Relaxed structures from a DFT study of the aqueous cleavage of the Si-N bond of Si(OH)3-NHSiH3 (a cluster model of silicon nitride) by OH⁻ with N(CH3)4⁺; 3 further explicit waters, its parts already together

They can include metastable forms and fragments. Learned potentials proposed many of the starting structures.

The reactants' complex (4 C, 26 H, 2 N, 7 O and 2 Si atoms, singlet), relaxed in B3LYP-D4 in a continuum of water:
41
pbc="F F F"
O 0.271 -0.551 -2.306
Si 0.96 0.669 -1.418
O -0.207 1.838 -1.569
O 1.313 0.278 0.088
N 2.436 1.194 -2.168
Si 3.981 1.289 -1.412
O 1.23 2.073 1.943
C -3.682 -1.35 1.715
N -2.531 -0.841 0.902
C -2.977 -0.623 -0.513
C -2.046 0.456 1.477
C -1.418 -1.847 0.925
O 2.296 -2.056 0.597
O 0.199 3.905 0.222
O 1.476 -2.989 -1.82
H 0.704 -1.433 -2.216
H -0.073 2.636 -1.005
H 0.91 4.517 -0.021
H 2.4 1.472 -3.149
H 4.956 1.792 -2.416
H 4.472 -0.026 -0.916
H 4.003 2.214 -0.246
H 1.256 1.336 1.238
H -4.019 -2.3 1.285
H -4.487 -0.607 1.682
H -3.34 -1.497 2.747
H -3.782 0.121 -0.512
H -3.338 -1.577 -0.914
H -2.122 -0.264 -1.096
H -1.212 0.817 0.866
H -1.715 0.278 2.507
H -2.874 1.174 1.46
H -0.58 -1.451 0.342
H -1.114 -2.005 1.967
H -1.788 -2.783 0.488
H 3.257 -1.955 0.652
H 1.937 -1.119 0.419
H 0.557 1.795 2.581
H 0.592 3.315 0.918
H 1.854 -2.736 -0.936
H 2.244 -3.162 -2.384

The products' complex (4 C, 26 H, 2 N, 7 O and 2 Si atoms, singlet), relaxed in B3LYP-D4 in a continuum of water:
41
pbc="F F F"
O 1.074 -0.011 1.289
Si -0.015 -0.271 2.414
O -0.084 -1.817 2.99
O 0.203 0.601 3.804
N -0.151 -3.675 0.904
Si -1.708 -3.82 0.146
O 1.994 -1.872 -0.304
C -1.154 1.465 -3.417
N -0.461 1.107 -2.138
C 1.02 1.075 -2.365
C -0.928 -0.242 -1.675
C -0.783 2.132 -1.091
O 2.252 2.285 1.067
O 0.944 3.21 3.263
O -1.515 0.117 1.779
H 1.499 2.975 2.474
H -0.147 -2.523 2.289
H 0.441 1.55 3.68
H 0.245 -4.545 1.267
H -1.709 -4.582 -1.134
H -2.613 -4.514 1.095
H -2.216 -2.458 -0.133
H 2.82 -2.184 0.093
H -2.235 1.485 -3.233
H -0.909 0.706 -4.17
H -0.803 2.452 -3.74
H 1.238 0.32 -3.129
H 1.341 2.067 -2.703
H 1.512 0.817 -1.421
H -0.674 -0.98 -2.445
H -0.425 -0.476 -0.733
H -2.013 -0.2 -1.527
H -1.869 2.146 -0.942
H -0.275 1.85 -0.163
H -0.432 3.109 -1.443
H 1.653 -1.16 0.326
H 1.812 1.369 1.137
H 0.58 -3.184 0.371
H 1.564 3.57 3.914
H -2.267 -0.022 2.372
H 3.194 2.13 1.23

An intermediate (4 C, 26 H, 2 N, 7 O and 2 Si atoms, singlet), relaxed in B3LYP-D4 in a continuum of water:
41
pbc="F F F"
O -0.553 3.936 -1.962
Si -0.227 2.494 -1.12
O -0.115 3.339 0.45
O 1.423 2.068 -0.989
N -1.491 1.478 -0.478
Si -2.559 0.503 -1.407
O -0.373 1.601 -2.669
C -0.333 -3.025 -0.216
N 0.22 -2.286 0.964
C -0.905 -1.85 1.854
C 0.975 -1.079 0.493
C 1.141 -3.188 1.73
O 0.916 -0.708 -3.171
O 0.241 1.873 2.673
O 2.816 1.857 1.382
H -0.613 4.705 -1.378
H 0.655 3.92 0.515
H 1.734 1.543 -1.74
H -1.734 1.598 0.503
H -1.949 -0.711 -2.005
H -3.275 1.224 -2.494
H -3.608 0.015 -0.462
H -0.415 2.172 -3.448
H -0.891 -3.896 0.148
H -0.993 -2.35 -0.771
H 0.504 -3.343 -0.85
H -1.449 -2.74 2.19
H -1.566 -1.19 1.282
H -0.482 -1.315 2.712
H 0.277 -0.412 -0.025
H 1.399 -0.573 1.367
H 1.772 -1.407 -0.183
H 1.531 -2.635 2.592
H 0.574 -4.065 2.062
H 1.961 -3.49 1.068
H 0.622 -1.318 -2.479
H 0.419 0.135 -2.985
H -0.12 0.99 2.505
H 0.041 2.394 1.845
H 2.055 1.808 1.996
H 2.374 1.93 0.503

An intermediate (4 C, 26 H, 2 N, 7 O and 2 Si atoms, singlet), relaxed in B3LYP-D4 in a continuum of water:
41
pbc="F F F"
O 1.561 -2.494 -2.716
Si 0.851 -0.993 -2.24
O -0.689 -1.506 -2.669
O 1.368 -1.038 -0.669
N -0.136 0.778 -1.803
Si -0.555 1.862 -3.154
O 1.726 -0.009 -3.3
C -0.372 -0.706 2.852
N -1.709 -0.551 2.192
C -2.794 -0.878 3.173
C -1.797 -1.482 1.02
C -1.872 0.864 1.723
O 3.168 1.98 -1.76
O 3.459 0.367 2.091
O 1.724 1.326 0.381
H 2.45 -2.637 -2.361
H -0.698 -2.426 -2.973
H 1.428 -0.159 -0.18
H -0.977 0.504 -1.285
H 0.596 2.741 -3.433
H -1.718 2.69 -2.745
H -0.928 1.066 -4.34
H 2.333 -0.507 -3.867
H -0.329 -0.028 3.713
H 0.406 -0.448 2.125
H -0.264 -1.747 3.178
H -2.657 -1.913 3.51
H -2.718 -0.186 4.02
H -3.762 -0.764 2.671
H -0.973 -1.257 0.334
H -2.764 -1.331 0.526
H -1.711 -2.511 1.388
H -1.068 1.09 1.014
H -2.85 0.959 1.236
H -1.81 1.528 2.593
H 2.638 1.831 -0.925
H 2.769 1.349 -2.39
H 0.463 1.255 -1.1
H 4.313 0.759 1.858
H 1.097 1.862 0.886
H 2.8 0.762 1.428
